Relaxed structures: I41/a SrMoO4(112) on Pnma Ca2Si(001)

2 cells of SrMoO4(112) on 3 of Ca2Si(001), with [1-10] along [100]; the film is strained by +2.1% and −0.5% in the plane and −0.3% along its normal. The learned potential PET-MAD placed the film on the substrate, for up to three pairs of terminations. DFT then relaxed up to 6 Å on each side of the interface, with the rest of the substrate held and the rest of the film rigid, and the same atoms of each slab alone.

The interface (60 Ca, 24 Mo, 96 O, 30 Si and 24 Sr atoms), relaxed in r2SCAN+rVV10:
234
Lattice="0 7.5898 0 -14.427 0 0 0 0 56" pbc="T T F"
Ca -10.821 3.542 7.398
Ca -6.012 3.542 7.398
Ca -1.203 3.542 7.398
Si -13.227 1.941 8.028
Si -8.418 1.941 8.028
Si -3.609 1.941 8.028
Ca -13.233 6.577 8.043
Ca -8.424 6.577 8.043
Ca -3.615 6.577 8.043
Ca -10.822 1.074 9.517
Ca -6.013 1.074 9.517
Ca -1.204 1.074 9.517
Si -10.828 5.679 9.672
Si -6.019 5.679 9.672
Si -1.21 5.679 9.672
Ca -13.226 3.678 10.421
Ca -8.417 3.678 10.421
Ca -3.608 3.678 10.421
Ca -13.221 7.482 11.69
Ca -8.412 7.482 11.69
Ca -3.603 7.482 11.69
Si -10.82 1.921 12.362
Si -6.011 1.921 12.362
Si -1.202 1.921 12.362
Ca -10.82 4.967 12.623
Ca -6.011 4.967 12.623
Ca -1.202 4.967 12.623
Ca -13.225 2.623 13.975
Ca -8.416 2.623 13.975
Ca -3.607 2.623 13.975
Si -13.225 5.669 14.235
Si -8.416 5.669 14.235
Si -3.607 5.669 14.235
Ca -10.82 0.145 14.906
Ca -6.011 0.145 14.906
Ca -1.202 0.145 14.906
Ca -10.82 3.94 16.191
Ca -6.011 3.94 16.191
Ca -1.202 3.94 16.191
Si -13.225 1.874 16.861
Si -8.416 1.874 16.861
Si -3.607 1.874 16.861
Ca -13.225 6.418 17.122
Ca -8.416 6.418 17.122
Ca -3.607 6.418 17.122
Ca -10.82 1.172 18.474
Ca -6.011 1.172 18.474
Ca -1.202 1.172 18.474
Si -10.82 5.716 18.735
Si -6.011 5.716 18.735
Si -1.202 5.716 18.735
Ca -13.225 3.65 19.405
Ca -8.416 3.65 19.405
Ca -3.607 3.65 19.405
Ca -13.225 7.444 20.69
Ca -8.416 7.444 20.69
Ca -3.607 7.444 20.69
Si -10.82 1.921 21.361
Si -6.011 1.921 21.361
Si -1.202 1.921 21.361
Ca -10.82 4.967 21.621
Ca -6.011 4.967 21.621
Ca -1.202 4.967 21.621
Ca -13.225 2.623 22.973
Ca -8.416 2.623 22.973
Ca -3.607 2.623 22.973
Si -13.225 5.669 23.234
Si -8.416 5.669 23.234
Si -3.607 5.669 23.234
Ca -6.002 0.103 23.886
Ca -1.185 0.145 23.945
Ca -10.853 0.135 23.953
Ca -1.192 3.841 25.236
Ca -10.834 3.893 25.189
Ca -6.026 3.906 25.168
Si -13.206 1.801 25.772
Si -8.465 1.807 25.807
Si -3.589 1.789 25.841
Ca -13.273 6.432 26.205
Ca -8.455 6.372 26.168
Ca -3.547 6.418 26.211
Ca -6.07 0.944 27.404
Ca -10.791 1.019 27.582
Si -10.845 5.613 27.691
Si -6.037 5.559 27.719
Ca -1.159 1.088 27.813
Si -1.205 5.495 27.826
Ca -13.095 3.616 28.139
Ca -3.757 3.688 28.141
Ca -8.413 3.578 28.337
O -13.79 1.635 29.217
O -6.722 1.98 29.28
O -9.941 1.854 29.676
O -2.292 1.966 29.854
O -12.128 3.51 30.361
O -4.439 3.614 30.411
O -9.188 4.447 30.536
Mo -10.437 3.161 30.839
Sr -10.116 6.899 30.842
Sr -2.936 6.946 30.834
Mo -6.615 1.311 30.937
Mo -13.829 1.309 30.966
Sr -6.516 5.072 30.972
Sr -13.897 5.194 31.021
Mo -2.855 3.163 31.08
O -1.919 4.659 31.089
O -7.702 7.494 31.065
O -0.5 7.507 31.125
O -4.99 0.749 31.423
O -12.233 0.721 31.533
O -0.041 2.747 31.796
O -7.106 2.732 31.872
O -11.559 5.348 32.33
O -4.445 5.454 32.426
O -10.194 2.607 32.512
O -2.933 2.498 32.721
O -7.498 5.489 33.254
O -0.19 5.526 33.328
O -9.716 7.274 33.419
O -2.487 7.253 33.417
O -7.065 0.742 33.876
O -14.276 0.788 33.907
Sr -11.689 1.208 34.092
Sr -4.508 1.179 34.118
Sr -8.104 3.116 34.116
Mo -11.658 5.011 34.083
Mo -4.487 5.027 34.148
Mo -8.118 6.919 34.109
Mo -0.889 6.95 34.122
Sr -0.863 3.147 34.156
O -12.699 3.589 34.277
O -5.514 3.592 34.312
O -10.076 4.605 34.778
O -2.88 4.63 34.792
O -12.281 6.446 34.917
O -5.12 6.456 34.988
O -9.573 1.593 35.575
O -2.359 1.593 35.575
O -8.143 6.538 35.843
O -0.93 6.538 35.843
O -12.605 1.669 36.474
O -5.392 1.669 36.474
O -7.588 3.497 36.617
O -0.374 3.497 36.617
O -12.186 4.549 37.094
O -4.973 4.549 37.094
Mo -9.609 1.214 37.311
Mo -2.396 1.214 37.311
Mo -13.213 3.116 37.306
Mo -5.999 3.116 37.306
Sr -9.606 5.011 37.308
Sr -2.393 5.011 37.308
Sr -13.216 6.909 37.309
Sr -6.003 6.909 37.309
O -10.63 7.368 37.523
O -3.417 7.368 37.523
O -8.016 0.844 37.994
O -0.802 0.844 37.994
O -10.22 2.659 38.146
O -3.006 2.659 38.146
O -7.472 5.388 38.775
O -0.258 5.388 38.775
O -13.255 2.743 39.043
O -6.042 2.743 39.043
O -10.504 5.463 39.674
O -3.291 5.463 39.674
O -12.7 7.292 39.817
O -5.486 7.292 39.817
O -10.085 0.754 40.294
O -2.871 0.754 40.294
Sr -7.505 1.216 40.508
Sr -0.291 1.216 40.508
Sr -11.115 3.114 40.509
Sr -3.901 3.114 40.509
Mo -7.508 5.009 40.511
Mo -0.294 5.009 40.511
Mo -11.111 6.911 40.506
Mo -3.898 6.911 40.506
O -8.529 3.573 40.723
O -1.315 3.573 40.723
O -13.128 4.638 41.194
O -5.914 4.638 41.194
O -8.118 6.454 41.346
O -0.905 6.454 41.346
O -12.584 1.593 41.975
O -5.37 1.593 41.975
O -11.154 6.538 42.243
O -3.94 6.538 42.243
O -8.403 1.669 42.874
O -1.189 1.669 42.874
O -10.631 3.463 43.022
O -3.417 3.463 43.022
O -7.984 4.513 43.547
O -0.771 4.513 43.547
Mo -12.63 1.221 43.7
Mo -5.417 1.221 43.7
Mo -9.038 3.091 43.719
Mo -1.825 3.091 43.719
Sr -12.606 5.044 43.718
Sr -5.392 5.044 43.718
Sr -9.022 6.878 43.739
Sr -1.809 6.878 43.739
O -13.683 7.406 43.917
O -6.469 7.406 43.917
O -11.045 0.8 44.385
O -3.831 0.8 44.385
O -13.216 2.676 44.531
O -6.003 2.676 44.531
O -10.482 5.299 45.188
O -3.268 5.299 45.188
O -9.075 2.655 45.439
O -1.861 2.655 45.439
O -13.487 5.542 46.09
O -6.274 5.542 46.09
O -8.547 7.431 46.234
O -1.333 7.431 46.234
O -13.136 0.881 46.819
O -5.923 0.881 46.819
Sr -10.661 1.106 46.824
Sr -3.447 1.106 46.824
Sr -14.068 3.264 46.787
Sr -6.855 3.264 46.787
Mo -10.495 4.917 46.941
Mo -3.281 4.917 46.941
Mo -14.163 6.988 46.924
Mo -6.95 6.988 46.924
O -11.557 3.494 47.255
O -4.344 3.494 47.255
O -8.895 4.489 47.52
O -1.682 4.489 47.52
O -11.028 6.374 47.755
O -3.814 6.374 47.755
O -14.372 6.648 48.573
O -7.159 6.648 48.573

The strained slab of I41/a SrMoO4(112) alone (24 Mo, 96 O and 24 Sr atoms), relaxed in r2SCAN+rVV10:
144
Lattice="0 7.5898 0 -14.427 0 0 0 0 33.6" pbc="T T F"
O -13.571 1.479 7.142
O -6.357 1.479 7.142
O -9.679 1.778 7.967
O -2.465 1.778 7.967
O -11.829 3.641 8.206
O -4.615 3.641 8.206
O -9.161 4.643 8.476
O -1.947 4.643 8.476
Mo -13.769 1.158 8.798
Mo -6.556 1.158 8.798
Mo -10.227 3.222 8.789
Mo -3.014 3.222 8.789
Sr -13.863 4.889 8.916
Sr -6.649 4.889 8.916
Sr -10.056 7.037 8.881
Sr -2.843 7.037 8.881
O -7.587 7.268 8.915
O -0.374 7.268 8.915
O -12.168 0.707 9.475
O -4.955 0.707 9.475
O -7.22 2.615 9.631
O -0.006 2.615 9.631
O -11.629 5.477 10.275
O -4.415 5.477 10.275
O -10.241 2.834 10.54
O -3.028 2.834 10.54
O -7.486 5.458 11.18
O -0.272 5.458 11.18
O -9.664 7.335 11.318
O -2.451 7.335 11.318
O -14.24 0.728 11.783
O -7.026 0.728 11.783
Sr -11.693 1.248 11.97
Sr -4.479 1.248 11.97
Sr -8.105 3.094 11.991
Sr -0.892 3.094 11.991
Mo -11.669 5.036 11.993
Mo -4.455 5.036 11.993
Mo -8.079 6.914 12.005
Mo -0.866 6.914 12.005
O -12.723 3.618 12.17
O -5.509 3.618 12.17
O -10.071 4.68 12.688
O -2.858 4.68 12.688
O -12.313 6.456 12.839
O -5.1 6.456 12.839
O -9.565 1.607 13.465
O -2.351 1.607 13.465
O -8.135 6.552 13.733
O -0.922 6.552 13.733
O -12.597 1.682 14.364
O -5.384 1.682 14.364
O -7.579 3.51 14.507
O -0.366 3.51 14.507
O -12.178 4.562 14.984
O -4.964 4.562 14.984
Mo -9.601 1.228 15.201
Mo -2.387 1.228 15.201
Mo -13.204 3.13 15.196
Mo -5.991 3.13 15.196
Sr -9.598 5.024 15.198
Sr -2.385 5.024 15.198
Sr -13.208 6.923 15.199
Sr -5.995 6.923 15.199
O -10.622 7.381 15.413
O -3.409 7.381 15.413
O -8.008 0.857 15.884
O -0.794 0.857 15.884
O -10.212 2.673 16.036
O -2.998 2.673 16.036
O -7.463 5.402 16.665
O -0.25 5.402 16.665
O -13.247 2.757 16.933
O -6.034 2.757 16.933
O -10.496 5.477 17.564
O -3.282 5.477 17.564
O -12.691 7.305 17.707
O -5.478 7.305 17.707
O -10.076 0.767 18.184
O -2.863 0.767 18.184
Sr -7.497 1.229 18.398
Sr -0.283 1.229 18.398
Sr -11.107 3.128 18.399
Sr -3.893 3.128 18.399
Mo -7.5 5.023 18.401
Mo -0.286 5.023 18.401
Mo -11.103 6.925 18.396
Mo -3.889 6.925 18.396
O -8.521 3.587 18.613
O -1.307 3.587 18.613
O -13.12 4.652 19.084
O -5.906 4.652 19.084
O -8.11 6.468 19.236
O -0.897 6.468 19.236
O -12.575 1.607 19.864
O -5.362 1.607 19.864
O -11.146 6.552 20.133
O -3.932 6.552 20.133
O -8.394 1.682 20.764
O -1.181 1.682 20.764
O -10.622 3.477 20.912
O -3.409 3.477 20.912
O -7.976 4.526 21.437
O -0.762 4.526 21.437
Mo -12.622 1.235 21.59
Mo -5.408 1.235 21.59
Mo -9.03 3.105 21.609
Mo -1.816 3.105 21.609
Sr -12.598 5.058 21.608
Sr -5.384 5.058 21.608
Sr -9.014 6.891 21.629
Sr -1.8 6.891 21.629
O -13.674 7.42 21.807
O -6.461 7.42 21.807
O -11.037 0.813 22.275
O -3.823 0.813 22.275
O -13.208 2.689 22.421
O -5.995 2.689 22.421
O -10.473 5.313 23.078
O -3.26 5.313 23.078
O -9.067 2.669 23.328
O -1.853 2.669 23.328
O -13.479 5.556 23.98
O -6.266 5.556 23.98
O -8.539 7.445 24.123
O -1.325 7.445 24.123
O -13.128 0.895 24.709
O -5.915 0.895 24.709
Sr -10.653 1.12 24.714
Sr -3.439 1.12 24.714
Sr -14.06 3.278 24.677
Sr -6.847 3.278 24.677
Mo -10.487 4.931 24.831
Mo -3.273 4.931 24.831
Mo -14.155 7.002 24.814
Mo -6.941 7.002 24.814
O -11.549 3.507 25.145
O -4.335 3.507 25.145
O -8.887 4.502 25.41
O -1.674 4.502 25.41
O -11.02 6.388 25.645
O -3.806 6.388 25.645
O -14.364 6.661 26.462
O -7.15 6.661 26.462
